Relaxed structures: P63/mmc Tl(10-10) on P21/m ZrSe3(001)

5 cells of Tl(10-10) on 5 of ZrSe3(001), with [1-21-3] along [1-10]; the film is strained by +4.8% and +0.4% in the plane and −3.7% along its normal. The learned potential PET-MAD placed the film on the substrate, for up to three pairs of terminations. DFT then relaxed up to 6 Å on each side of the interface, with the rest of the substrate held and the rest of the film rigid, and the same atoms of each slab alone.

The interface (Se90Tl40Zr30), relaxed in r2SCAN+rVV10:
160
Lattice="3.761 5.4177 0 -11.283 10.8353 0 0 0 50.4" pbc="T T F"
Se -2.819 5.232 6.639
Se 0.942 5.232 6.639
Se -10.341 10.65 6.639
Se -6.58 10.65 6.639
Se -2.819 10.65 6.639
Se 0.933 2.155 6.664
Se -6.589 7.573 6.664
Se -2.828 7.573 6.664
Se 0.933 7.573 6.664
Se -6.589 12.99 6.664
Zr -0.943 0.978 8.284
Zr -4.704 6.396 8.284
Zr -0.943 6.396 8.284
Zr -8.465 11.813 8.284
Zr -4.704 11.813 8.284
Se -0.94 3.69 9.271
Se -8.462 9.107 9.271
Se -4.701 9.107 9.271
Se -0.94 9.107 9.271
Se -8.462 14.525 9.271
Se -6.583 6.395 10.267
Se -2.822 6.395 10.267
Se 0.939 6.395 10.267
Se -10.344 11.813 10.267
Se -6.583 11.813 10.267
Zr -2.821 3.688 11.253
Zr 0.94 3.688 11.253
Zr -6.582 9.106 11.253
Zr -2.821 9.106 11.253
Zr -6.582 14.524 11.253
Se -0.94 2.49 12.857
Se -4.701 4.844 12.915
Se -0.94 4.844 12.915
Se 2.821 4.844 12.915
Se -4.701 7.907 12.857
Se -0.94 7.907 12.857
Se -8.462 10.261 12.915
Se -4.701 10.261 12.915
Se -8.462 13.325 12.857
Se -4.701 13.325 12.857
Se -6.582 6.474 16.094
Se -2.821 6.474 16.094
Se 0.94 6.474 16.094
Se -10.343 11.892 16.094
Se -6.582 11.892 16.094
Se -2.821 3.41 16.151
Se 0.94 3.41 16.151
Se -6.582 8.828 16.151
Se -2.821 8.828 16.151
Se -6.582 14.245 16.151
Zr -0.94 2.211 17.756
Zr -4.701 7.629 17.756
Zr -0.94 7.629 17.756
Zr -8.462 13.047 17.756
Zr -4.701 13.047 17.756
Se -4.701 4.924 18.728
Se -0.94 4.924 18.728
Se 2.821 4.924 18.728
Se -8.462 10.342 18.728
Se -4.701 10.342 18.728
Se 0.94 2.209 19.744
Se -6.582 7.627 19.744
Se -2.821 7.627 19.744
Se 0.94 7.627 19.744
Se -6.582 13.045 19.744
Zr -2.821 4.922 20.717
Zr 0.94 4.922 20.717
Zr -10.343 10.34 20.717
Zr -6.582 10.34 20.717
Zr -2.821 10.34 20.717
Se -0.94 3.724 22.321
Se -8.462 9.141 22.321
Se -4.701 9.141 22.321
Se -0.94 9.141 22.321
Se -8.462 14.559 22.321
Se -4.701 6.078 22.379
Se -0.94 6.078 22.379
Se 2.821 6.078 22.379
Se -8.462 11.495 22.379
Se -4.701 11.495 22.379
Se 0.94 2.29 25.558
Se -2.821 4.644 25.615
Se 0.94 4.644 25.615
Se -6.582 7.708 25.558
Se -2.821 7.708 25.558
Se 0.94 7.708 25.558
Se -10.343 10.062 25.615
Se -6.582 10.062 25.615
Se -2.821 10.062 25.615
Se -6.582 13.125 25.558
Zr -0.94 3.445 27.22
Zr -8.462 8.863 27.22
Zr -4.701 8.863 27.22
Zr -0.94 8.863 27.22
Zr -8.462 14.281 27.22
Se -4.704 6.157 28.22
Se -0.942 6.155 28.221
Se 2.82 6.155 28.221
Se -8.458 11.573 28.225
Se -4.703 11.572 28.228
Se -2.819 3.444 29.187
Se 0.938 3.444 29.19
Se -6.584 8.864 29.194
Se -2.822 8.862 29.189
Se -6.58 14.277 29.19
Zr -2.821 6.151 30.216
Zr 0.934 6.16 30.217
Zr -10.341 11.572 30.213
Zr -6.581 11.57 30.227
Zr -2.82 11.575 30.22
Se -4.702 4.794 31.725
Se 2.821 4.808 31.714
Se -4.694 7.498 31.748
Se -0.935 2.077 31.765
Se -0.936 4.827 31.775
Se -0.954 7.486 31.766
Se -8.468 10.246 31.78
Se -4.691 10.238 31.786
Se -8.475 12.904 31.767
Se -4.707 12.902 31.779
Tl 0.915 8.064 34.305
Tl -6.453 8.767 34.291
Tl -6.854 12.832 34.427
Tl -4.476 5.855 34.56
Tl 2.463 4.967 34.659
Tl 0.577 2.321 34.868
Tl -0.98 5.342 34.919
Tl -4.088 11.2 34.891
Tl -2.45 8.369 34.972
Tl -9.206 10.313 34.962
Tl -6.634 10.832 37.245
Tl -3.582 4.277 37.307
Tl -5.009 7.797 37.293
Tl -8.201 13.945 37.329
Tl 1.598 6.57 37.351
Tl -4.721 13.534 37.798
Tl -0.2 3.808 37.92
Tl -1.753 7.004 37.963
Tl -3.072 10.435 37.974
Tl -10.143 11.317 37.982
Tl 2.416 4.896 40.081
Tl -4.354 5.979 40.081
Tl 0.912 8.147 40.081
Tl -5.858 9.23 40.081
Tl -7.363 12.481 40.081
Tl 0.529 2.191 40.805
Tl -0.975 5.442 40.805
Tl -2.48 8.692 40.805
Tl -9.25 9.776 40.805
Tl -3.984 11.943 40.805
Tl -3.61 4.345 43.022
Tl 1.655 6.512 43.022
Tl -5.114 7.595 43.022
Tl -6.619 10.846 43.022
Tl -8.123 14.096 43.022
Tl -0.227 3.81 43.7
Tl -1.732 7.06 43.7
Tl -3.236 10.311 43.7
Tl -10.006 11.395 43.7
Tl -4.74 13.562 43.7

The strained slab of P63/mmc Tl(10-10) alone (Tl40), relaxed in r2SCAN+rVV10:
40
Lattice="3.761 5.4177 0 -11.283 10.8353 0 0 0 22.4" pbc="T T F"
Tl 2.299 4.834 6.541
Tl -4.461 5.928 6.544
Tl -5.983 9.171 6.545
Tl -7.478 12.418 6.542
Tl 0.802 8.094 6.552
Tl 0.446 2.107 7.234
Tl -1.055 5.37 7.231
Tl -2.562 8.624 7.235
Tl -9.341 9.694 7.23
Tl -4.067 11.858 7.233
Tl -3.619 4.363 9.415
Tl 1.644 6.518 9.415
Tl -5.12 7.614 9.412
Tl -6.625 10.866 9.415
Tl -8.136 14.109 9.413
Tl -0.22 3.807 10.108
Tl -1.716 7.064 10.11
Tl -8.483 8.15 10.107
Tl -3.221 10.317 10.114
Tl -9.991 11.394 10.111
Tl -2.837 2.744 12.242
Tl 2.429 4.911 12.242
Tl -4.341 5.995 12.242
Tl -5.846 9.245 12.242
Tl -7.35 12.496 12.242
Tl 0.542 2.206 12.966
Tl -0.963 5.457 12.966
Tl -2.467 8.707 12.966
Tl -9.237 9.791 12.966
Tl -3.972 11.958 12.966
Tl -3.597 4.36 15.182
Tl 1.668 6.527 15.182
Tl -5.102 7.61 15.182
Tl -6.606 10.861 15.182
Tl -8.111 14.111 15.182
Tl -0.215 3.825 15.861
Tl -1.719 7.075 15.861
Tl -8.489 8.159 15.861
Tl -3.224 10.326 15.861
Tl -9.993 11.41 15.861
